Relaxed structures from a DFT study of these cases:
- rutile TiO2 with 4 La for Ti and 2 O vacancies in 8 formula units; lowest arrangement found, stress-free
- anatase TiO2 with 4 La for Ti and 2 O vacancies in 8 formula units; lowest arrangement found, stress-free
- brookite TiO2 with 4 La for Ti and 2 O vacancies in 8 formula units; lowest arrangement found, stress-free

They can include metastable forms, forms that only their symmetry keeps from distorting, and reference structures, such as a clean host or a free molecule. Many lattices were held, and may come from another functional. Learned potentials proposed many of the starting structures, and made any amorphous part.

A crystal, started in the rutile structure (La2Ti2O7), loosely relaxed in PBEsol with the lattice free:
{"group": "Imma", "cell": {"a": 6.137, "b": 14.87, "c": 7.989}, "sites": [["La", "4b", 0, 0, 0.5], ["La", "4e", 0, 0.25, 0.5165], ["O", "4e", 0, 0.25, 0.8219], ["O", "8h", 0, 0.0485, 0.7826], ["O", "16j", 0.2398, 0.1315, 0.4611], ["Ti", "8h", 0, 0.1339, 0.9295]]}

A crystal, started in the rutile structure (La2Ti2O7), relaxed in PBEsol with the lattice free:
{"group": "Cc", "cell": {"a": 14.54, "b": 7.26, "c": 6.405, "beta": 114.4}, "sites": [["La", "4a", 0.0186, 0.3362, 0.2793], ["La", "4a", 0.3735, 0.3213, 0.1753], ["O", "4a", 0.0134, 0.1886, 0.5826], ["O", "4a", 0.0342, 0.3487, 0.9372], ["O", "4a", 0.1381, 0.0483, 0.4045], ["O", "4a", 0.2185, 0.2527, 0.1983], ["O", "4a", 0.2239, 0.2853, 0.7557], ["O", "4a", 0.3545, 0.0081, 0.5949], ["O", "4a", 0.3738, 0.3616, 0.5672], ["Ti", "4a", 0.1292, 0.1957, 0.8649], ["Ti", "4a", 0.2645, 0.188, 0.513]]}

A crystal, started in the rutile structure (La2Ti2O7), relaxed in r2SCAN+rVV10 with the lattice free:
{"group": "Cc", "cell": {"a": 14.575, "b": 7.285, "c": 6.402, "beta": 114.19}, "sites": [["La", "4a", 0.0207, 0.3337, 0.2811], ["La", "4a", 0.3728, 0.3224, 0.1747], ["O", "4a", 0.0136, 0.1816, 0.5829], ["O", "4a", 0.0343, 0.3507, 0.9344], ["O", "4a", 0.1399, 0.0458, 0.41], ["O", "4a", 0.2174, 0.2547, 0.201], ["O", "4a", 0.2221, 0.2882, 0.7537], ["O", "4a", 0.3546, 0.0075, 0.5878], ["O", "4a", 0.3737, 0.361, 0.5703], ["Ti", "4a", 0.1284, 0.1965, 0.8637], ["Ti", "4a", 0.2648, 0.1867, 0.5132]]}

A crystal, started in the rutile structure (La2Ti2O7), relaxed in LDA with the lattice free:
{"group": "Cc", "cell": {"a": 14.398, "b": 7.197, "c": 6.351, "beta": 114.46}, "sites": [["La", "4a", 0.0202, 0.336, 0.2798], ["La", "4a", 0.3732, 0.3224, 0.1749], ["O", "4a", 0.0134, 0.1859, 0.5814], ["O", "4a", 0.0334, 0.3488, 0.934], ["O", "4a", 0.1382, 0.0487, 0.4068], ["O", "4a", 0.2169, 0.2537, 0.1984], ["O", "4a", 0.2241, 0.287, 0.7561], ["O", "4a", 0.3547, 0.007, 0.5952], ["O", "4a", 0.3743, 0.3607, 0.5664], ["Ti", "4a", 0.1291, 0.196, 0.8653], ["Ti", "4a", 0.2647, 0.1882, 0.5144]]}

A crystal, started in the columbite structure (4 La, 14 O and 4 Ti atoms), loosely relaxed in PBEsol with the lattice free:
22
Lattice="0.1117 -0.7006 5.2724 4.2667 6.2795 -0.6185 -5.3884 7.358 -0.8356" pbc="T T T"
O 0.3 10.642 -1.121
O 0.985 7.666 -0.715
O 3.251 5.491 -0.145
O -1.118 6.194 0.094
La -0.618 1.602 0.524
Ti -2.537 5.12 0.663
Ti 2.279 4.325 0.8
Ti 0.378 7.068 0.987
O -3.647 6.435 1.209
O -2.14 10.783 1.215
O 0.921 5.357 1.59
O 1.961 7.745 1.842
O 0.58 2.395 2.206
O -0.505 8.062 2.245
La -3.038 8.567 2.182
O -2.26 4.404 2.285
La -0.337 11.563 2.552
Ti 1.16 8.4 3.401
La -0.036 4.162 3.471
O -4.204 7.372 3.725
O 1.536 2.736 4.755
O -1.509 2.834 4.772

A crystal, started in the brookite structure (La2Ti2O7), loosely relaxed in PBEsol with the lattice free:
{"group": "P2_1", "cell": {"a": 5.366, "b": 5.461, "c": 11.248, "beta": 90.68}, "sites": [["La", "2a", 0.0758, 0.0039, 0.863], ["La", "2a", 0.0997, 0.4798, 0.634], ["O", "2a", 0.1004, 0.6492, 0.4456], ["O", "2a", 0.2078, 0.8031, 0.2151], ["O", "2a", 0.2146, 0.2035, 0.0398], ["O", "2a", 0.2324, 0.2927, 0.2826], ["O", "2a", 0.2984, 0.6239, 0.8218], ["O", "2a", 0.3223, 0.1157, 0.7088], ["O", "2a", 0.4655, 0.3506, 0.5135], ["Ti", "2a", 0.3659, 0.0853, 0.1725], ["Ti", "2a", 0.4063, 0.5544, 0.3907]]}

A crystal, started in the brookite structure (4 La, 14 O and 4 Ti atoms), loosely relaxed in PBEsol with the lattice free:
22
Lattice="0.3818 0.1947 5.5215 -0.5285 5.6226 0.2079 -10.8428 0.8917 -0.6826" pbc="T T T"
O -8.399 2.046 -0.167
O -10.91 2.297 0.091
Ti -1.674 0.284 0.28
O -6.476 3.863 0.766
La -4.145 3.105 0.912
Ti -9.566 2.735 1.392
O -4.953 1.007 1.495
O -9.571 4.465 1.511
La -7.513 5.831 1.676
O -2.723 5.112 1.996
O -2.69 2.342 2.464
O -8.326 1.88 2.624
O -10.722 2.477 2.885
La -3.787 0.689 3.49
La -1.252 3.61 3.49
O -6.805 4.974 3.751
Ti -9.502 1.743 4.128
O -5.096 2.625 4.258
O -10.93 5.87 4.573
Ti -6.6 3.446 4.692
O -2.718 4.879 4.885
O -2.26 1.884 5.15

A crystal, started in the brookite structure (4 La, 14 O and 4 Ti atoms), relaxed in PBEsol with the lattice free:
22
Lattice="0.2694 -0.3962 6.0527 0.0841 5.6452 -0.4146 -10.2497 -0.1411 -0.4849" pbc="T T T"
O -2.277 3.205 0.201
O -5.376 3.137 0.359
Ti -3.913 2.179 0.512
O -8.33 1.332 0.732
Ti -1.151 4.392 0.945
O -4.331 0.454 1.136
La -6.508 5.331 1.094
O 0.012 3.472 1.911
Ti -8.652 2.329 2.205
O -3.457 2.359 2.428
O -2.014 5.174 2.425
O -7.742 3.924 2.541
Ti -3.667 0.471 2.982
O -4.924 5.046 3.073
O -7.293 1.358 3.211
O -9.925 1.686 3.419
La -1.592 3.032 3.909
La -5.756 2.993 3.984
La -8.685 0.008 4.707
O -3.456 1.386 4.688
O -7.074 4.246 5.182
O -0.362 4.701 5.427

A crystal, started in the brookite structure (4 La, 14 O and 4 Ti atoms), loosely relaxed in r2SCAN+rVV10 with the lattice free:
22
Lattice="0.2971 -0.383 6.0722 0.0798 5.5867 -0.4068 -10.3269 -0.1346 -0.5299" pbc="T T T"
O -2.282 3.155 0.238
O -5.427 3.025 0.368
Ti -3.922 2.127 0.515
O -8.363 1.363 0.661
Ti -1.169 4.376 0.955
La -6.531 5.301 1.041
O -4.266 0.384 1.116
O 0.038 3.481 1.889
Ti -8.709 2.344 2.138
O -3.538 2.342 2.448
O -7.797 3.923 2.501
O -2.012 5.131 2.465
Ti -3.678 0.464 3.002
O -4.983 5.05 3.107
O -7.353 1.359 3.151
O -9.982 1.701 3.364
La -1.593 3.008 3.937
La -5.796 2.935 3.982
La -8.739 0.017 4.671
O -3.415 1.365 4.708
O -7.139 4.164 5.19
O -0.393 4.715 5.452

A crystal, started in the brookite structure (4 La, 14 O and 4 Ti atoms), loosely relaxed in LDA with the lattice free:
22
Lattice="0.2772 -0.3864 6.0009 0.0809 5.5603 -0.4072 -10.1755 -0.1359 -0.4972" pbc="T T T"
O -2.25 3.149 0.227
O -5.353 3.071 0.361
Ti -3.878 2.144 0.516
O -8.25 1.323 0.682
Ti -1.143 4.353 0.944
O -4.251 0.418 1.121
La -6.447 5.258 1.055
O 0.035 3.449 1.889
Ti -8.583 2.307 2.148
O -3.468 2.343 2.422
O -1.992 5.096 2.438
O -7.669 3.879 2.507
Ti -3.636 0.468 2.966
O -7.243 1.333 3.149
O -4.91 4.999 3.066
O -9.851 1.662 3.35
La -5.709 2.927 3.94
La -1.575 2.999 3.886
La -8.617 0.001 4.631
O -3.41 1.381 4.654
O -7.046 4.144 5.137
O -0.382 4.652 5.364
